Relaxed structures: Amm2 BaTiO3(100) on I41/a BaWO4(001)

2 cells of BaTiO3(100) on 1 of BaWO4(001), with [010] along [100]; the film is strained by −1.1% and −1.3% in the plane and +1.1% along its normal. The learned potential PET-MAD placed the film on the substrate, for up to three pairs of terminations. DFT then relaxed up to 6 Å on each side of the interface, with the rest of the substrate held and the rest of the film rigid, and the same atoms of each slab alone.

The interface (16 Ba, 54 O, 10 Ti and 6 W atoms), relaxed in r2SCAN+rVV10:
86
Lattice="5.609 0 0 0 5.609 0 0 0 50.4" pbc="T T F"
O 4.385 2.014 6.501
O 1.208 3.602 6.5
Ba 2.805 5.607 7.421
W 5.605 2.802 7.505
O 0.81 1.493 8.44
O 4.795 4.106 8.451
O 3.533 1.507 9.576
O 2.076 4.098 9.575
Ba 0.001 0 10.562
W 2.805 2.803 10.564
O 1.509 2.088 11.562
O 4.1 3.521 11.562
O 4.1 0.717 12.702
O 1.509 4.892 12.702
W 2.804 0 13.702
Ba 0 2.804 13.702
O 2.088 1.295 14.702
O 3.521 4.314 14.702
O 4.892 1.295 15.842
O 0.717 4.314 15.842
W 0 0 16.842
Ba 2.804 2.804 16.842
O 1.295 0.717 17.842
O 4.314 4.892 17.842
O 4.314 2.088 18.982
O 1.295 3.521 18.982
Ba 2.849 0.005 19.962
W 0.018 2.767 19.989
O 0.665 1.385 20.926
O 4.819 3.979 21.027
O 1.9 3.821 21.708
O 3.527 1.427 22.357
W 2.603 2.817 22.983
Ba 0.079 5.439 23.218
O 1.167 2.215 23.869
O 3.541 4.003 23.942
O 4.972 0.35 25.716
O 2.197 0.347 25.833
Ti 0.826 2.015 26.008
O 5.079 3.178 26.008
Ti 3.552 4.757 25.979
O 2.208 3.196 26.124
O 0.794 1.762 27.935
Ba 3.627 1.88 27.885
Ba 0.79 4.705 27.877
O 3.632 4.706 27.901
O 2.231 0.407 29.941
Ti 0.807 1.948 29.929
O 2.198 3.213 29.901
O 5.032 3.212 29.913
Ti 3.611 4.762 29.94
O 5 0.406 29.951
O 0.812 1.829 31.92
Ba 3.612 1.892 31.919
O 3.616 4.634 31.92
Ba 0.808 4.696 31.919
O 2.248 0.408 33.926
O 5.012 0.392 33.926
Ti 0.8 1.961 33.925
O 2.207 3.196 33.926
O 5.052 3.212 33.926
Ti 3.604 4.766 33.925
O 0.812 1.829 35.933
Ba 3.612 1.892 35.933
O 3.616 4.634 35.933
Ba 0.808 4.696 35.933
O 2.248 0.408 37.94
O 5.012 0.392 37.939
Ti 0.8 1.961 37.938
O 2.207 3.196 37.939
O 5.052 3.212 37.94
Ti 3.604 4.766 37.938
O 0.811 1.836 39.926
Ba 3.615 1.882 39.922
O 3.616 4.641 39.926
Ba 0.81 4.686 39.922
O 2.219 0.44 41.971
O 5.014 0.438 41.971
Ti 0.814 1.887 41.984
O 2.209 3.243 41.971
O 5.024 3.245 41.971
Ti 3.619 4.691 41.984
O 0.812 1.844 43.889
Ba 3.618 1.869 43.854
O 3.617 4.648 43.889
Ba 0.813 4.674 43.854

The strained slab of Amm2 BaTiO3(100) alone (10 Ba, 30 O and 10 Ti atoms), relaxed in r2SCAN+rVV10:
50
Lattice="5.609 0 0 0 5.609 0 0 0 32" pbc="T T F"
O 2.252 0.336 7.017
O 5.005 0.336 7.017
O 2.201 3.141 7.017
O 5.056 3.141 7.017
Ti 0.823 1.951 7.135
Ti 3.628 4.756 7.135
Ba 3.627 1.869 8.941
Ba 0.823 4.674 8.941
O 0.824 1.817 9.019
O 3.628 4.622 9.019
O 2.243 0.394 11.027
O 5.014 0.394 11.027
Ti 0.821 1.946 11.041
O 2.21 3.198 11.027
O 5.048 3.198 11.027
Ti 3.626 4.751 11.041
O 0.824 1.82 13.021
Ba 3.624 1.882 13.02
O 3.629 4.625 13.021
Ba 0.82 4.687 13.02
O 2.26 0.399 15.027
O 5.024 0.382 15.026
Ti 0.812 1.952 15.026
O 2.22 3.187 15.026
O 5.064 3.203 15.027
Ti 3.617 4.756 15.026
O 0.824 1.82 17.034
Ba 3.624 1.882 17.033
O 3.629 4.625 17.034
Ba 0.82 4.687 17.033
O 2.26 0.399 19.04
O 5.024 0.382 19.04
Ti 0.812 1.952 19.039
O 2.22 3.187 19.04
O 5.064 3.203 19.04
Ti 3.617 4.756 19.039
O 0.824 1.827 21.027
Ba 3.627 1.872 21.023
O 3.628 4.631 21.027
Ba 0.823 4.677 21.023
O 2.232 0.431 23.072
O 5.026 0.429 23.071
Ti 0.827 1.877 23.084
O 2.222 3.233 23.071
O 5.036 3.235 23.072
Ti 3.631 4.682 23.084
O 0.825 1.834 24.99
Ba 3.631 1.86 24.954
O 3.629 4.639 24.99
Ba 0.826 4.664 24.954

The interface (16 Ba, 54 O, 10 Ti and 6 W atoms), relaxed in r2SCAN+rVV10:
86
Lattice="5.609 0 0 0 5.609 0 0 0 51.2" pbc="T T F"
O 4.385 2.014 6.633
O 1.208 3.602 6.632
W 5.605 2.802 7.638
Ba 2.805 5.607 7.553
O 0.81 1.493 8.572
O 4.795 4.106 8.583
O 3.533 1.507 9.708
O 2.076 4.098 9.707
Ba 0.001 0 10.694
W 2.805 2.803 10.696
O 1.509 2.088 11.694
O 4.1 3.521 11.694
O 4.1 0.717 12.834
O 1.509 4.892 12.834
W 2.804 0 13.834
Ba 0 2.804 13.834
O 2.088 1.295 14.834
O 3.521 4.314 14.834
O 4.892 1.295 15.974
O 0.717 4.314 15.974
W 0 0 16.974
Ba 2.804 2.804 16.974
O 1.295 0.717 17.974
O 4.314 4.892 17.974
O 4.314 2.088 19.114
O 1.295 3.521 19.114
W 0.014 2.775 20.122
Ba 2.833 5.608 20.079
O 0.681 1.417 21.076
O 4.81 3.98 21.163
O 1.922 3.935 21.894
O 3.487 1.326 22.432
W 2.627 2.779 23.053
Ba 0.007 5.451 23.356
O 1.213 2.23 23.972
O 3.689 3.764 24.079
O 0.056 5.319 26.195
Ba 0.016 2.517 26.395
Ba 2.846 5.269 26.404
O 2.851 2.382 26.457
O 1.419 1.038 28.325
O 4.264 1.032 28.317
Ti 2.836 2.505 28.278
O 1.436 3.865 28.28
O 4.24 3.874 28.292
Ti 0.038 5.331 28.314
Ba 0.039 2.498 30.339
O 0.043 5.251 30.306
Ba 2.845 5.293 30.341
O 2.846 2.444 30.36
O 1.441 1.003 32.331
O 4.286 1.019 32.331
Ti 2.838 2.572 32.33
O 1.481 3.823 32.331
O 4.245 3.807 32.331
Ti 0.034 5.377 32.33
O 2.85 2.44 34.338
Ba 0.041 2.503 34.337
O 0.045 5.245 34.338
Ba 2.846 5.307 34.337
O 1.441 1.003 36.344
O 4.286 1.019 36.344
Ti 2.838 2.572 36.343
O 1.481 3.823 36.344
O 4.245 3.807 36.344
Ti 0.034 5.377 36.343
O 2.85 2.44 38.351
Ba 0.041 2.503 38.351
O 0.045 5.245 38.351
Ba 2.846 5.307 38.351
O 1.43 1.01 40.344
O 4.271 1.01 40.343
Ti 2.847 2.567 40.326
O 1.466 3.814 40.343
O 4.235 3.814 40.344
Ti 0.043 5.372 40.326
O 2.849 2.439 42.346
O 0.045 5.243 42.346
Ba 0.043 2.495 42.419
Ba 2.848 5.3 42.419
Ti 2.849 2.575 44.236
Ti 0.045 5.379 44.236
O 1.421 0.958 44.361
O 4.277 0.958 44.36
O 1.472 3.763 44.36
O 4.225 3.762 44.361

The strained slab of Amm2 BaTiO3(100) alone (10 Ba, 30 O and 10 Ti atoms), relaxed in r2SCAN+rVV10:
50
Lattice="5.609 0 0 0 5.609 0 0 0 32" pbc="T T F"
O 2.934 2.441 7.005
Ba 0.128 2.469 7.042
O 0.129 5.244 7.005
Ba 2.933 5.273 7.042
O 1.528 1.035 8.928
O 4.343 1.037 8.928
Ti 2.932 2.487 8.913
O 1.536 3.84 8.929
O 4.331 3.841 8.928
Ti 0.127 5.292 8.913
O 2.933 2.434 10.965
Ba 0.128 2.478 10.977
O 0.129 5.239 10.965
Ba 2.932 5.282 10.977
O 1.525 0.989 12.96
O 4.37 1.005 12.96
Ti 2.922 2.559 12.959
O 1.565 3.81 12.96
O 4.33 3.793 12.96
Ti 0.118 5.363 12.959
O 2.934 2.427 14.967
Ba 0.126 2.489 14.966
O 0.13 5.231 14.967
Ba 2.93 5.294 14.966
O 1.525 0.989 16.973
O 4.37 1.005 16.973
Ti 2.922 2.559 16.972
O 1.565 3.81 16.973
O 4.33 3.793 16.973
Ti 0.118 5.363 16.972
O 2.934 2.427 18.98
Ba 0.126 2.489 18.98
O 0.13 5.231 18.98
Ba 2.93 5.294 18.98
O 1.515 0.996 20.973
O 4.355 0.996 20.972
Ti 2.932 2.554 20.955
O 1.55 3.801 20.972
O 4.319 3.8 20.973
Ti 0.127 5.358 20.955
O 2.934 2.425 22.975
Ba 0.128 2.482 23.048
O 0.129 5.23 22.975
Ba 2.932 5.286 23.048
Ti 2.933 2.561 24.865
Ti 0.129 5.365 24.865
O 1.505 0.944 24.99
O 4.361 0.945 24.989
O 1.557 3.749 24.989
O 4.309 3.748 24.99
